Relaxed crystal structures

Ba4Hf2TaO10 (I4/mmm), relaxed in r2SCAN:
{"group": "I4/mmm", "cell": {"a": 4.145, "c": 30.046}, "sites": [["Ta", "2a", 0, 0, 0], ["Hf", "4e", 0, 0, 0.1385], ["Ba", "4e", 0, 0, 0.4323], ["Ba", "4e", 0, 0, 0.2964], ["O", "4c", 0, 0.5, 0], ["O", "4e", 0, 0, 0.0674], ["O", "8g", 0, 0.5, 0.1373], ["O", "4e", 0, 0, 0.2077]]}

Ba4Hf2MoO10 (I4/mmm), no spin, relaxed in r2SCAN:
{"group": "I4/mmm", "cell": {"a": 4.123, "c": 30.068}, "sites": [["Mo", "2a", 0, 0, 0], ["Hf", "4e", 0, 0, 0.1381], ["Ba", "4e", 0, 0, 0.4332], ["Ba", "4e", 0, 0, 0.2965], ["O", "4c", 0, 0.5, 0], ["O", "4e", 0, 0, 0.0675], ["O", "8g", 0, 0.5, 0.1373], ["O", "4e", 0, 0, 0.2075]]}

Ba6Hf4Nb4O19 (I4/mmm), relaxed in r2SCAN:
{"group": "I4/mmm", "cell": {"a": 4.181, "c": 54.952}, "sites": [["Nb", "4c", 0, 0.5, 0], ["Nb", "4e", 0, 0, 0.0368], ["Hf", "4e", 0, 0, 0.113], ["Hf", "4e", 0, 0, 0.1894], ["Ba", "4e", 0, 0, 0.4247], ["Ba", "4e", 0, 0, 0.3493], ["Ba", "4e", 0, 0, 0.2754], ["O", "2b", 0, 0, 0.5], ["O", "8g", 0, 0.5, 0.0384], ["O", "4e", 0, 0, 0.0751], ["O", "8g", 0, 0.5, 0.113], ["O", "4e", 0, 0, 0.1509], ["O", "8g", 0, 0.5, 0.1889], ["O", "4e", 0, 0, 0.2271]]}

Ba7Hf4Nb2O19 (I4/mmm), relaxed in r2SCAN:
{"group": "I4/mmm", "cell": {"a": 4.151, "c": 54.951}, "sites": [["Nb", "4e", 0, 0, 0.0368], ["Hf", "4e", 0, 0, 0.1124], ["Hf", "4e", 0, 0, 0.189], ["Ba", "2b", 0, 0, 0.5], ["Ba", "4e", 0, 0, 0.4258], ["Ba", "4e", 0, 0, 0.3499], ["Ba", "4e", 0, 0, 0.2754], ["O", "2a", 0, 0, 0], ["O", "8g", 0, 0.5, 0.037], ["O", "4e", 0, 0, 0.0742], ["O", "8g", 0, 0.5, 0.1123], ["O", "4e", 0, 0, 0.1504], ["O", "8g", 0, 0.5, 0.1886], ["O", "4e", 0, 0, 0.2269]]}

Ba7Hf4Nb2O18N (I4/mmm), relaxed in r2SCAN:
{"group": "I4/mmm", "cell": {"a": 4.15, "c": 55.002}, "sites": [["Nb", "4e", 0, 0, 0.036], ["Hf", "4e", 0, 0, 0.1124], ["Hf", "4e", 0, 0, 0.189], ["Ba", "2b", 0, 0, 0.5], ["Ba", "4e", 0, 0, 0.4255], ["Ba", "4e", 0, 0, 0.3498], ["Ba", "4e", 0, 0, 0.2754], ["N", "2a", 0, 0, 0], ["O", "8g", 0, 0.5, 0.0374], ["O", "4e", 0, 0, 0.0743], ["O", "8g", 0, 0.5, 0.1124], ["O", "4e", 0, 0, 0.1505], ["O", "8g", 0, 0.5, 0.1886], ["O", "4e", 0, 0, 0.2269]]}

Ba4Hf3Nb4O15 (P4/mmm), relaxed in r2SCAN:
{"group": "P4/mmm", "cell": {"a": 4.182, "c": 20.763}, "sites": [["Nb", "2f", 0, 0.5, 0], ["Nb", "2g", 0, 0, 0.0974], ["Hf", "2g", 0, 0, 0.2988], ["Hf", "1b", 0, 0, 0.5], ["Ba", "2h", 0.5, 0.5, 0.1996], ["Ba", "2h", 0.5, 0.5, 0.3996], ["O", "1c", 0.5, 0.5, 0], ["O", "4i", 0, 0.5, 0.1018], ["O", "2g", 0, 0, 0.1988], ["O", "4i", 0, 0.5, 0.299], ["O", "2g", 0, 0, 0.3995], ["O", "2e", 0, 0.5, 0.5]]}

Ba4Sr2Hf4Nb4O19 (I4/mmm), relaxed in r2SCAN:
{"group": "I4/mmm", "cell": {"a": 4.166, "c": 54.59}, "sites": [["Nb", "4c", 0, 0.5, 0], ["Nb", "4e", 0, 0, 0.0368], ["Hf", "4e", 0, 0, 0.1117], ["Hf", "4e", 0, 0, 0.1888], ["Sr", "4e", 0, 0, 0.4253], ["Ba", "4e", 0, 0, 0.3503], ["Ba", "4e", 0, 0, 0.2756], ["O", "2b", 0, 0, 0.5], ["O", "8g", 0, 0.5, 0.0389], ["O", "4e", 0, 0, 0.0744], ["O", "8g", 0, 0.5, 0.1112], ["O", "4e", 0, 0, 0.1501], ["O", "8g", 0, 0.5, 0.1883], ["O", "4e", 0, 0, 0.2269]]}

Ba2Sr2Hf3Nb4O15 (P4/mmm), relaxed in r2SCAN:
{"group": "P4/mmm", "cell": {"a": 4.164, "c": 20.573}, "sites": [["Nb", "2f", 0, 0.5, 0], ["Nb", "2g", 0, 0, 0.0977], ["Hf", "2g", 0, 0, 0.2964], ["Hf", "1b", 0, 0, 0.5], ["Sr", "2h", 0.5, 0.5, 0.1987], ["Ba", "2h", 0.5, 0.5, 0.3983], ["O", "1c", 0.5, 0.5, 0], ["O", "4i", 0, 0.5, 0.1035], ["O", "2g", 0, 0, 0.1976], ["O", "4i", 0, 0.5, 0.2952], ["O", "2g", 0, 0, 0.3985], ["O", "2e", 0, 0.5, 0.5]]}

Ba2Sr2Hf3Nb4O15 (P4/mbm), relaxed in r2SCAN:
{"group": "P4/mbm", "cell": {"a": 5.866, "c": 20.693}, "sites": [["Nb", "4g", 0.2499, 0.7499, 0], ["Nb", "4e", 0, 0, 0.0983], ["Hf", "4e", 0, 0, 0.3019], ["Hf", "2b", 0, 0, 0.5], ["Ba", "4f", 0, 0.5, 0.2008], ["Sr", "4f", 0, 0.5, 0.4009], ["O", "2d", 0, 0.5, 0], ["O", "8k", 0.2493, 0.7493, 0.1023], ["O", "4e", 0, 0, 0.2008], ["O", "8k", 0.282, 0.782, 0.3034], ["O", "4e", 0, 0, 0.401], ["O", "4h", 0.2024, 0.7024, 0.5]]}

Ba2Sr2Hf3Nb4O15 (P21/c), relaxed in r2SCAN:
{"group": "P2_1/c", "cell": {"a": 20.585, "b": 5.874, "c": 5.878, "beta": 90.05}, "sites": [["Nb", "4e", 0.0008, 0.25, 0.25], ["Nb", "4e", 0.0988, -0.0021, 0.0002], ["Hf", "4e", 0.3029, 0.0028, -0.003], ["Hf", "2b", 0.5, 0, 0], ["Ba", "4e", 0.2015, 0.4991, 0.0012], ["Sr", "4e", 0.4009, 0.4998, 0.9791], ["O", "2c", 0, 0, 0.5], ["O", "4e", 0.1039, 0.2502, 0.25], ["O", "4e", 0.1016, 0.7494, 0.7507], ["O", "4e", 0.2015, 0.9806, -0.0011], ["O", "4e", 0.2959, 0.2324, 0.2668], ["O", "4e", 0.3123, 0.7662, 0.7327], ["O", "4e", 0.4016, 0.0594, 0.012], ["O", "4e", 0.5123, 0.2176, 0.2826]]}
